Relaxed structures from a DFT study of these cases:
- an O vacancy with added F near the interface of amorphous HfO2 on amorphous InGaZnO4
- an O vacancy near the interface of amorphous HfO2 on amorphous InGaZnO4

They can include metastable forms and reference structures, such as a clean host or a free molecule. Learned potentials proposed many of the starting structures, and made any amorphous part.

A periodic cell (Ga20Hf40In20O159Zn20), relaxed in HSE06:
259
Lattice="11 0 0 0 11 0 0 0 26.3517" pbc="T T T"
O 7.872 1.053 0.032
O 6.076 8.402 0.101
In 1.734 9.303 0.254
O 5.177 0.084 0.45
O 4.399 5.721 0.444
Ga 0.892 4.335 0.715
O 3.46 8.283 0.662
In 9.522 2.166 0.881
O 10.393 5.593 0.893
Zn 5.256 2.021 1.006
O 0.22 7.97 1.114
O 7.653 9.795 1.507
Zn 7 7.525 1.622
O 7.206 5.44 1.707
In 4.852 9.588 1.82
O 0.768 10.299 1.838
In 1.893 1.05 1.922
In 9.715 9.592 1.858
O 0.803 2.868 1.995
O 1.867 5.392 1.951
Zn 7.303 0.612 2.076
O 3.666 2.161 2.183
In 3.656 6.619 2.211
Ga 9.015 5.523 2.254
O 8.824 7.478 2.28
O 6.641 2.441 2.363
Ga 0.668 6.771 2.459
O 9.306 0.833 2.582
O 9.245 3.663 2.646
O 5.367 7.78 2.776
O 3.216 10.459 2.818
Zn 2.965 3.783 2.897
Zn 6.201 4.24 2.933
O 1.996 7.841 3.098
O 5.862 10.877 3.376
O 4.5 4.924 3.46
O 10.475 5.937 3.623
Ga 1.634 9.627 3.561
Zn 4.246 0.951 3.708
In 0.127 3.864 3.792
Zn 8.144 2.51 3.881
O 10.333 9.331 3.911
O 1.23 0.651 4.062
O 7.663 6.066 4.485
In 9.132 7.65 4.501
In 10.205 0.412 4.574
O 2.014 4.059 4.57
In 5.795 7.293 4.766
Ga 6.856 10.446 4.837
O 3.687 6.913 4.94
O 7.317 8.723 4.934
O 6.744 3.379 5.023
O 8.173 0.777 5.156
O 10.224 2.657 5.179
O 3.756 1.746 5.38
O 2.071 9.478 5.404
In 3.643 4.922 5.527
Ga 7.256 4.926 5.866
In 2.02 0.672 6.052
Zn 5.438 2.213 6.077
Ga 3.028 8.096 6.139
O 6 0.163 6.307
O 5.665 5.759 6.327
O 9.967 7.54 6.415
O 10.998 10.8 6.468
O 4.78 8.583 6.673
Zn 0.392 8.857 6.727
Ga 10.642 3.093 6.931
Ga 7.777 1.035 7.058
O 0.132 4.813 7.309
O 8.361 4.989 7.327
O 1.835 7.521 7.391
O 3.295 4.569 7.533
Ga 9.826 6.125 7.535
Ga 4.901 10.239 7.468
O 1.014 1.968 7.582
O 6.501 2.28 7.706
O 3.138 10.793 7.657
O 9.203 2.221 7.751
Zn 5.655 7.147 7.755
O 8.509 10.58 7.885
Zn 1.75 5.691 8.072
In 10.365 0.431 8.408
O 7.222 7.575 8.756
In 7.728 3.615 8.877
O 0.606 9.618 8.872
Zn 2.157 2.355 9.034
O 5.671 10.531 9.07
Ga 4.266 4.674 9.164
O 4.473 6.618 9.205
Ga 2.394 10.097 9.204
O 10.377 6.653 9.269
Zn 5.583 1.517 9.496
O 3.976 2.792 9.546
In 7.636 9.473 9.476
O 6.098 4.727 9.715
Ga 10.986 8.286 10.021
O 3.605 9.017 10.018
O 9.328 4.065 10.142
O 2.439 5.494 10.075
O 2.174 0.566 10.269
O 10.138 0.969 10.425
O 7.144 2.346 10.43
In 6.367 6.693 10.505
Ga 3.207 7.228 10.525
Ga 9.653 5.755 10.749
O 9.402 8.804 10.711
O 1.374 2.938 10.802
O 1.441 7.907 11.092
Ga 4.906 9.918 11.085
O 6.377 8.725 11.241
In 7.923 0.508 11.331
O 5.08 0.746 11.343
In 10.364 2.825 11.399
Zn 0.681 0.291 11.477
In 3.399 1.89 11.552
Ga 1.822 4.544 11.584
O 8.171 6.305 11.652
O 0.002 5.143 11.885
O 4.558 6.734 11.893
Zn 6.717 3.252 12.032
O 3.551 3.949 12.106
In 8.596 8.359 12.59
O 0.378 9.95 12.712
O 4.174 9.473 12.762
Ga 4.45 5.258 12.939
O 7.572 1.855 13.022
Ga 1.07 8.29 12.958
O 10.729 1.654 13.089
O 8.22 10.377 13.179
O 2.604 1.086 13.294
O 6.163 4.551 13.311
Zn 5.49 8.238 13.333
O 2.08 6.655 13.385
O 10.438 7.428 13.381
O 1.306 3.925 13.579
Zn 10.076 10.807 13.817
O 7.184 7.626 13.886
Hf 0.279 5.646 13.967
Zn 7.716 5.828 13.966
Zn 3.201 10.359 14.09
Hf 1.308 2.114 14.401
O 9.472 5.036 14.595
Hf 7.329 0.816 14.704
O 4.098 5.406 14.776
O 1.83 8.796 14.751
O 5.543 2.199 15.177
Hf 2.936 7.117 15.245
O 4.679 8.111 15.263
O 0.582 0.273 15.49
Hf 5.536 4.163 15.481
O 8.886 10.798 15.522
O 8.349 2.272 15.766
O 1.259 5.916 15.804
O 5.918 10.733 15.751
O 2.755 2.562 15.877
O 7.21 5.124 15.878
O 0.018 2.732 15.975
O 3.195 10.687 16.02
Hf 9.084 4.039 16.295
Hf 9.964 1.045 16.584
Hf 4.41 1.185 16.561
Hf 5.801 8.911 16.728
Hf 1.323 9.738 16.652
O 7.518 8.012 16.937
O 10.725 8.115 17.119
O 2.448 7.842 17.159
O 5.222 4.199 17.403
Hf 1.664 3.294 17.476
O 10.815 4.524 17.497
Hf 0.792 6.524 17.726
O 5.086 7.325 17.911
O 10.471 10.543 17.872
O 5.758 1.404 18.053
O 8.3 4.566 18.054
Hf 6.735 6.016 18.174
Hf 9.013 8.711 18.16
O 9.335 2.031 18.268
O 3.358 2.183 18.276
O 2.214 10.244 18.337
O 5.086 9.845 18.486
O 2.108 5.043 18.592
O 7.973 10.396 18.606
O 0.911 2.041 18.747
Hf 3.559 8.466 19.017
Hf 5.121 3.137 19.182
O 8.115 7.109 19.194
Hf 9.893 3.832 19.327
O 10.623 5.989 19.419
Hf 9.621 0.48 19.627
O 1.627 7.623 19.583
Hf 6.278 0.21 19.749
Hf 2.495 0.791 19.705
O 5.841 5.187 19.733
O 9.985 8.722 19.994
O 6.775 2.412 20.151
O 4.49 1.221 20.373
Hf 1.437 5.665 20.504
O 0.443 0.11 20.604
O 8.672 4.736 20.594
O 2.949 9.853 20.594
O 4.232 7.533 20.652
O 9.656 2.225 20.76
O 4.08 3.8 20.811
O 0.459 3.978 20.801
O 8.103 0.156 20.938
Hf 9.272 6.681 20.942
Hf 0.744 9.067 21.055
O 2.226 1.921 21.414
O 5.969 9.888 21.423
Hf 4.697 5.669 21.63
Hf 7.509 3.469 21.694
O 0.218 6.964 21.773
O 7.885 7.81 21.85
Hf 0.342 2.178 21.904
O 2.586 5.917 22.076
Hf 4.093 2.285 22.337
O 6.545 5.157 22.297
Hf 4.165 9.179 22.257
Hf 7.883 9.754 22.393
O 2.066 8.665 22.591
O 10.095 9.501 22.552
O 4.024 0.172 22.832
O 6.131 2.377 22.849
O 8.998 5.697 22.891
O 5.101 7.354 23.075
O 4.171 4.248 23.233
O 8.656 2.914 23.263
O 0.598 0.777 23.458
O 0.369 3.348 23.534
Hf 1.535 6.969 23.52
Hf 7.261 6.705 23.559
O 8.519 0.07 23.995
O 7.259 8.737 24.111
O 3.238 2.057 24.279
Hf 9.685 4.407 24.355
Hf 10.389 10.386 24.379
O 3.962 9.228 24.486
O 6.117 0.289 24.555
Hf 7.252 2.012 24.593
O 0.1 5.998 24.63
O 2.97 6.332 24.731
Hf 4.115 0.203 24.867
O 5.897 5.825 24.886
O 0.626 8.599 24.896
Hf 1.196 2.031 25.014
Hf 4.019 4.361 25.198
O 8.482 6.312 25.285
Hf 4.604 7.414 25.339
O 8.244 3.59 25.627
O 5.566 3.038 25.706
Hf 7.282 10.021 25.781
O 10.778 0.785 25.904
O 10.747 3.328 25.94
Hf 10.148 7.253 25.893
O 9.308 9.228 25.89
O 2.266 3.674 25.985
O 2.372 0.357 26.104
Zn 6.92 4.884 26.247

A periodic cell (FGa20Hf40In20O159Zn20, charge +1), relaxed in r2SCAN:
260
Lattice="11 0 0 0 11 0 0 0 26.3517" pbc="T T T"
O 7.878 1.032 0.04
O 6.078 8.383 0.103
In 1.738 9.294 0.261
O 5.183 0.071 0.456
O 4.41 5.692 0.452
Ga 0.887 4.332 0.718
O 3.463 8.255 0.677
In 9.525 2.17 0.887
O 10.382 5.585 0.898
Zn 5.247 2.012 0.999
O 0.221 7.954 1.126
O 7.63 9.782 1.53
Zn 6.99 7.51 1.62
O 7.194 5.432 1.71
In 4.848 9.571 1.835
O 0.749 10.296 1.847
In 1.887 1.044 1.915
In 9.702 9.575 1.863
O 0.764 2.846 1.985
O 1.857 5.369 1.982
Zn 7.281 0.603 2.072
O 3.668 2.154 2.19
In 3.656 6.595 2.228
O 6.641 2.432 2.343
Ga 9.007 5.515 2.255
O 8.804 7.467 2.303
Ga 0.666 6.767 2.485
O 9.271 0.845 2.623
O 9.231 3.66 2.65
O 5.372 7.757 2.797
O 3.202 10.448 2.835
Zn 2.961 3.768 2.91
Zn 6.19 4.214 2.913
O 1.994 7.835 3.132
O 5.847 10.876 3.393
O 4.505 4.887 3.473
O 10.465 5.934 3.649
Ga 1.605 9.623 3.58
Zn 4.227 0.942 3.719
In 0.111 3.847 3.793
Zn 8.14 2.476 3.861
O 10.345 9.31 3.927
O 1.223 0.643 4.087
O 7.665 6.021 4.548
In 9.126 7.628 4.519
In 10.188 0.402 4.584
O 1.998 4.009 4.591
In 5.793 7.223 4.782
Ga 6.834 10.413 4.847
O 3.676 6.841 4.949
O 6.759 3.31 5.025
O 7.3 8.69 4.987
O 8.159 0.726 5.211
O 10.19 2.65 5.195
O 3.733 1.753 5.387
O 2.053 9.459 5.437
In 3.641 4.831 5.567
Ga 7.255 4.843 5.903
In 2.008 0.656 6.085
Zn 5.413 2.201 6.066
Ga 2.988 8.033 6.119
O 5.966 0.124 6.328
O 5.627 5.628 6.333
O 9.915 7.556 6.472
O 10.944 10.778 6.485
O 4.745 8.5 6.711
Zn 0.388 8.837 6.753
Ga 10.624 3.083 6.939
Ga 7.727 1.034 7.072
O 0.076 4.796 7.399
O 8.331 4.931 7.403
O 1.813 7.465 7.396
Ga 4.861 10.177 7.463
O 0.986 1.95 7.606
O 3.271 4.537 7.595
Ga 9.77 6.125 7.565
O 6.452 2.296 7.699
Zn 5.497 6.981 7.745
O 3.13 10.765 7.701
O 9.176 2.211 7.764
Zn 1.725 5.651 8.102
O 8.427 10.646 8.06
In 10.379 0.421 8.429
O 7.148 7.307 8.667
O 0.596 9.58 8.809
In 7.786 3.511 8.935
O 5.713 10.448 9.052
Zn 2.016 2.29 9.159
In 7.532 9.218 9.224
Ga 2.368 10.031 9.248
Ga 4.18 4.552 9.284
O 4.488 6.457 9.305
O 10.294 6.69 9.303
Zn 5.485 1.43 9.428
O 3.92 2.692 9.538
O 6.08 4.499 10.024
Ga 10.892 8.364 10.02
O 3.624 8.919 9.986
O 2.339 5.449 10.109
O 2.163 0.493 10.295
O 7.14 2.021 10.289
O 10.081 0.983 10.39
O 9.282 9.117 10.527
O 9.024 3.998 10.597
In 6.322 6.609 10.558
Ga 3.128 7.17 10.565
Ga 9.622 5.726 10.752
O 1.33 2.768 10.95
O 1.355 7.944 11.073
O 6.47 8.819 11.092
Ga 4.896 9.889 11.067
O 5.065 0.71 11.326
In 8.291 0.7 11.317
Zn 0.63 0.701 11.54
O 8.198 6.553 11.486
In 3.388 1.873 11.572
Ga 1.675 4.431 11.62
Zn 6.664 3.371 11.731
O 10.964 5.244 11.938
O 4.547 6.778 11.934
O 3.485 3.972 12.038
In 8.53 8.454 12.41
In 9.737 3.293 12.503
O 0.321 10.033 12.566
O 4.136 9.454 12.73
O 7.883 2.196 12.901
Ga 4.418 5.225 12.91
Ga 1.043 8.392 12.945
O 8.138 10.549 12.984
O 10.746 1.638 13.214
O 6.048 4.415 13.221
O 2.651 1.101 13.361
O 2.014 6.736 13.396
O 10.355 7.556 13.415
Zn 5.411 8.248 13.394
O 1.278 4.001 13.614
O 7.177 7.861 13.804
Zn 10.179 10.759 13.865
Hf 0.21 5.784 14.059
Zn 3.257 10.383 14.12
O 9.594 4.516 14.2
Hf 1.391 2.189 14.446
Hf 7.381 0.977 14.6
O 1.859 8.881 14.737
O 4.172 5.489 14.768
O 5.653 2.276 15.087
Zn 7.992 7.013 15.203
Hf 2.966 7.158 15.227
Hf 5.714 4.276 15.328
O 4.716 8.205 15.3
O 8.924 10.884 15.367
O 0.649 0.31 15.525
O 8.387 2.355 15.742
O 6.051 10.837 15.687
O 7.336 5.307 15.846
O 1.379 5.913 15.813
O 2.822 2.636 15.88
F 9.822 6.256 15.886
O 0.071 2.749 16.003
O 3.337 10.739 16.046
Hf 9.226 4.139 16.218
Hf 4.495 1.298 16.509
Hf 9.983 1.089 16.564
O 7.668 8.246 16.704
Hf 5.841 9.057 16.733
Hf 1.364 9.775 16.674
O 2.525 7.863 17.154
O 10.865 8.253 17.158
O 5.389 4.188 17.328
Hf 1.729 3.332 17.51
O 10.905 4.504 17.532
Hf 0.811 6.547 17.698
O 5.251 7.357 17.869
O 10.469 10.598 17.861
O 5.801 1.408 18.033
O 8.352 4.537 17.991
Hf 6.72 5.932 18.195
Hf 9.086 8.767 18.163
O 9.366 2.034 18.267
O 3.419 2.227 18.272
O 2.251 10.275 18.347
O 5.12 9.861 18.508
O 2.165 5.104 18.597
O 7.981 10.403 18.592
O 0.972 2.052 18.761
Hf 3.593 8.476 19.021
O 8.133 7.143 19.072
Hf 5.167 3.143 19.157
Hf 9.892 3.845 19.299
O 10.629 6.035 19.381
Hf 9.644 0.507 19.634
O 1.643 7.666 19.58
Hf 2.536 0.818 19.701
O 5.851 5.158 19.74
Hf 6.306 0.223 19.767
O 9.995 8.751 19.997
O 6.814 2.414 20.141
O 4.525 1.225 20.371
O 8.647 4.771 20.542
Hf 1.446 5.699 20.494
O 0.46 0.124 20.602
O 4.257 7.504 20.625
O 2.987 9.854 20.593
O 9.656 2.259 20.765
O 4.105 3.79 20.802
O 0.469 4.008 20.779
O 8.125 0.163 20.941
Hf 9.279 6.7 20.906
Hf 0.773 9.084 21.054
O 2.247 1.929 21.421
O 5.982 9.893 21.426
Hf 4.695 5.653 21.642
Hf 7.555 3.465 21.693
O 0.214 6.98 21.763
O 7.877 7.805 21.814
Hf 0.362 2.209 21.902
O 2.59 5.92 22.078
Hf 4.116 2.291 22.338
O 6.553 5.141 22.291
Hf 4.181 9.185 22.267
Hf 7.904 9.748 22.391
O 2.081 8.671 22.593
O 10.099 9.501 22.555
O 4.03 0.172 22.834
O 6.16 2.372 22.839
O 9.01 5.684 22.862
O 5.103 7.347 23.075
O 4.179 4.248 23.235
O 8.695 2.899 23.265
O 0.601 0.786 23.453
O 0.404 3.372 23.528
Hf 7.271 6.692 23.548
Hf 1.538 6.97 23.524
O 8.526 0.077 23.996
O 7.277 8.725 24.105
O 3.255 2.067 24.288
Hf 9.689 4.412 24.356
Hf 10.398 10.391 24.381
O 3.969 9.223 24.498
O 6.123 0.277 24.553
Hf 7.281 1.989 24.587
O 0.107 5.997 24.632
O 2.967 6.322 24.738
Hf 4.122 0.203 24.874
O 5.909 5.815 24.882
O 0.626 8.597 24.894
Hf 1.202 2.034 25.013
Hf 4.022 4.334 25.208
O 8.491 6.296 25.27
Hf 4.608 7.396 25.336
O 8.247 3.58 25.633
O 5.577 3.021 25.704
Hf 7.277 10.007 25.787
O 10.784 0.786 25.912
O 10.753 3.333 25.924
Hf 10.15 7.25 25.893
O 9.305 9.227 25.906
O 2.275 3.661 26.011
O 2.378 0.356 26.11
Zn 6.906 4.86 26.251

A periodic cell (FGa20Hf40In20O159Zn20, net moment 1 μB), relaxed in r2SCAN:
260
Lattice="11 0 0 0 11 0 0 0 26.3517" pbc="T T T"
O 7.89 1.046 0.033
O 6.075 8.388 0.096
In 1.738 9.301 0.253
O 5.186 0.075 0.447
O 4.401 5.697 0.43
Ga 0.873 4.334 0.711
O 3.462 8.259 0.661
In 9.543 2.158 0.9
O 10.367 5.578 0.868
Zn 5.245 2.018 0.997
O 0.229 7.946 1.118
O 7.629 9.791 1.52
Zn 6.985 7.501 1.608
O 7.189 5.429 1.697
In 4.852 9.573 1.827
O 0.747 10.293 1.838
In 1.883 1.043 1.917
In 9.7 9.569 1.864
O 0.742 2.837 1.968
O 1.85 5.367 1.97
Zn 7.282 0.606 2.077
O 3.662 2.155 2.184
Ga 9.004 5.515 2.238
In 3.658 6.592 2.211
O 6.643 2.431 2.331
O 8.803 7.469 2.284
Ga 0.675 6.772 2.486
O 9.274 0.838 2.63
O 9.229 3.66 2.643
O 5.369 7.757 2.787
O 3.202 10.447 2.824
Zn 2.967 3.773 2.908
Zn 6.207 4.21 2.932
O 2.008 7.836 3.124
O 5.846 10.872 3.392
O 4.511 4.897 3.455
O 10.464 5.937 3.632
Ga 1.614 9.62 3.586
Zn 4.225 0.939 3.718
In 0.108 3.845 3.791
Zn 8.154 2.465 3.865
O 10.352 9.298 3.924
O 1.223 0.627 4.086
O 7.667 6.013 4.52
In 9.129 7.619 4.519
In 10.19 0.387 4.599
O 1.998 4.012 4.58
In 5.788 7.217 4.773
Ga 6.831 10.405 4.849
O 6.756 3.308 5.003
O 3.671 6.83 4.965
O 7.301 8.68 4.979
O 8.159 0.716 5.215
O 10.19 2.647 5.197
O 3.728 1.744 5.384
O 2.062 9.448 5.443
In 3.657 4.811 5.564
Ga 7.267 4.837 5.883
In 2.011 0.648 6.096
Zn 5.409 2.201 6.065
Ga 2.996 8.025 6.141
O 5.967 0.113 6.335
O 5.645 5.627 6.331
O 9.921 7.549 6.475
O 10.955 10.772 6.503
O 4.759 8.49 6.723
Zn 0.387 8.833 6.777
Ga 10.622 3.085 6.944
Ga 7.725 1.014 7.08
O 0.073 4.799 7.419
O 8.335 4.925 7.388
O 1.821 7.473 7.43
Ga 4.868 10.166 7.48
O 0.983 1.953 7.622
O 3.271 4.517 7.595
Ga 9.76 6.127 7.582
O 6.446 2.284 7.697
Zn 5.554 6.981 7.742
O 3.133 10.754 7.717
O 9.175 2.203 7.767
Zn 1.736 5.641 8.086
O 8.443 10.626 8.064
In 10.38 0.434 8.453
O 7.195 7.289 8.709
O 0.576 9.579 8.85
In 7.782 3.509 8.919
O 5.724 10.432 9.07
Zn 2.01 2.301 9.175
Ga 4.186 4.554 9.272
O 4.499 6.467 9.277
O 10.255 6.699 9.332
In 7.556 9.217 9.266
Ga 2.363 10.024 9.259
Zn 5.48 1.419 9.426
O 3.915 2.692 9.568
O 6.074 4.501 10.038
O 3.625 8.927 10.011
O 2.385 5.418 10.125
Ga 10.885 8.36 10.067
O 2.149 0.488 10.309
O 7.141 2.014 10.274
O 10.044 0.968 10.434
Ga 3.14 7.164 10.546
O 9.039 3.992 10.57
In 6.319 6.609 10.564
O 9.262 9.042 10.625
Ga 9.627 5.717 10.774
O 1.312 2.766 10.972
O 1.374 7.927 11.083
O 6.479 8.783 11.119
Ga 4.912 9.87 11.089
In 8.226 0.639 11.326
O 5.079 0.696 11.337
Zn 0.615 0.651 11.548
In 3.386 1.842 11.581
Ga 1.696 4.425 11.632
Zn 6.681 3.338 11.707
O 8.175 6.422 11.656
O 10.993 5.242 11.926
O 4.532 6.767 11.91
O 3.481 3.924 12.146
In 9.804 3.223 12.417
In 8.534 8.449 12.548
O 0.289 9.998 12.576
O 4.207 9.436 12.772
O 7.881 2.175 12.891
Ga 4.43 5.238 12.898
Ga 1.043 8.365 12.949
O 8.068 10.519 13.041
O 10.75 1.595 13.229
O 6.153 4.533 13.173
O 2.644 1.054 13.357
O 2.001 6.704 13.418
O 10.379 7.516 13.395
Zn 5.486 8.237 13.438
O 1.197 3.962 13.624
Zn 7.735 5.787 13.708
O 7.188 7.625 13.863
Zn 10.197 10.741 13.906
O 9.413 4.603 14.03
Hf 0.219 5.755 14.073
Zn 3.274 10.348 14.135
Hf 1.401 2.149 14.457
Hf 7.382 0.96 14.608
O 4.187 5.494 14.74
O 1.844 8.871 14.729
O 5.622 2.258 15.068
Hf 2.965 7.156 15.235
O 4.697 8.204 15.302
Hf 5.641 4.235 15.395
O 8.934 10.882 15.389
O 0.653 0.327 15.527
O 8.39 2.351 15.729
O 7.34 5.17 15.665
O 6.056 10.827 15.708
O 1.461 5.825 15.825
O 2.84 2.637 15.868
F 10.001 6.123 15.879
O 0.051 2.789 15.951
O 3.318 10.734 16.053
Hf 9.158 4.184 16.191
Hf 4.495 1.265 16.522
Hf 9.986 1.127 16.564
Hf 5.843 9.022 16.742
Hf 1.327 9.767 16.689
O 7.543 8.082 16.904
O 2.462 7.875 17.138
O 10.825 8.246 17.137
O 5.371 4.255 17.337
Hf 1.732 3.354 17.491
O 10.891 4.463 17.563
Hf 0.758 6.523 17.641
O 10.47 10.605 17.838
O 8.316 4.609 17.941
O 5.118 7.389 17.9
O 5.821 1.452 18.028
Hf 9.043 8.759 18.139
Hf 6.742 6.084 18.159
O 9.344 2.038 18.269
O 3.437 2.259 18.269
O 2.238 10.279 18.344
O 5.111 9.901 18.503
O 2.149 5.127 18.584
O 7.978 10.422 18.573
O 0.983 2.03 18.7
Hf 3.569 8.496 19.004
Hf 5.192 3.197 19.152
O 8.123 7.164 19.174
Hf 9.873 3.843 19.287
O 10.607 6.062 19.361
Hf 9.645 0.488 19.626
O 1.632 7.692 19.582
Hf 2.543 0.837 19.691
O 5.844 5.261 19.7
Hf 6.303 0.243 19.751
O 9.986 8.812 19.978
O 6.824 2.467 20.143
O 4.537 1.251 20.366
O 8.635 4.778 20.519
Hf 1.427 5.725 20.462
O 0.471 0.149 20.595
O 4.245 7.562 20.637
O 2.977 9.893 20.592
O 0.455 4.017 20.74
O 9.666 2.252 20.752
O 4.135 3.819 20.787
O 8.117 0.175 20.929
Hf 9.272 6.699 20.916
Hf 0.769 9.105 21.034
O 2.252 1.967 21.396
O 5.983 9.909 21.421
Hf 4.699 5.696 21.606
Hf 7.562 3.497 21.707
O 0.203 6.995 21.754
O 7.895 7.819 21.84
Hf 0.363 2.221 21.889
O 2.583 5.934 22.042
Hf 4.124 2.315 22.325
O 6.544 5.168 22.274
Hf 4.177 9.204 22.252
Hf 7.899 9.766 22.388
O 10.096 9.522 22.546
O 2.076 8.685 22.581
O 4.029 0.199 22.825
O 6.166 2.397 22.843
O 8.99 5.653 22.846
O 5.103 7.363 23.066
O 4.173 4.268 23.213
O 8.715 2.888 23.258
O 0.605 0.797 23.44
O 0.41 3.385 23.514
Hf 1.536 6.979 23.499
Hf 7.265 6.705 23.551
O 8.527 0.09 23.991
O 7.262 8.746 24.103
O 3.262 2.094 24.281
Hf 9.687 4.419 24.354
Hf 10.401 10.398 24.372
O 6.125 0.294 24.548
O 3.971 9.24 24.485
Hf 7.298 1.995 24.579
O 0.103 6.009 24.61
O 2.964 6.332 24.715
Hf 4.124 0.219 24.864
O 5.905 5.826 24.873
O 0.627 8.607 24.883
Hf 1.202 2.042 25.002
Hf 4.007 4.339 25.184
O 8.495 6.326 25.245
Hf 4.604 7.406 25.322
O 8.228 3.607 25.604
O 5.57 3.041 25.708
Hf 7.275 10.017 25.784
O 10.793 0.785 25.902
O 10.742 3.325 25.911
Hf 10.153 7.259 25.882
O 9.306 9.235 25.895
O 2.259 3.676 25.995
O 2.381 0.368 26.096
Zn 6.854 4.832 26.256
